Relaxed point defects in Ca3Sb2Pd13 (P4/mmm)

Each is one defect in a periodic cell, named by the atoms that it adds and removes. Nearby atoms may have rearranged, and its site needn't be the most stable one. Unless it was free, the lattice is the bulk crystal's, which may come from another functional.

One interstitial H atom (Ca6HPd26Sb4), relaxed in r2SCAN with the lattice free:
37
Lattice="-4.1249 -4.1249 0 -8.2501 0.0004 0 20.6253 -0.0011 -18.8589" pbc="T T T"
Pd 8.24 -2.091 -16.826
Pd 12.368 -2.091 -16.825
Pd 10.304 -0.027 -16.825
Pd 14.43 -0.03 -16.826
Sb 10.303 -2.092 -15.201
Sb 14.43 -2.09 -15.195
Pd 8.244 -2.088 -13.573
Pd 12.365 -2.087 -13.576
Pd 10.308 -0.03 -13.576
Pd 14.432 -0.026 -13.573
Pd 6.185 -2.085 -11.504
Pd 10.312 -2.083 -11.508
Ca 8.251 -0.019 -11.493
Ca 12.368 -0.028 -11.491
H 1.814 -2.33 -9.462
Pd 4.143 -2.084 -9.462
Pd 8.222 -2.079 -9.462
Pd 6.191 -0.048 -9.462
Pd 10.311 -0.002 -9.462
Pd -2.065 -2.085 -7.421
Pd 2.062 -2.082 -7.417
Ca 0.001 -0.019 -7.431
Ca 4.117 -0.027 -7.433
Pd -0.006 -2.088 -5.351
Pd -2.068 -0.025 -5.351
Pd -4.135 -2.086 -5.349
Pd 2.058 -0.029 -5.349
Sb -6.197 -2.091 -3.724
Sb -2.07 -2.09 -3.729
Pd -4.132 -2.09 -2.1
Pd -0.01 -2.09 -2.098
Pd -2.071 -0.029 -2.098
Pd 2.054 -0.027 -2.1
Pd -6.196 -2.09 -0.033
Pd -2.071 -2.09 -0.032
Ca -4.133 -0.028 -0.033
Ca -0.008 -0.028 -0.033
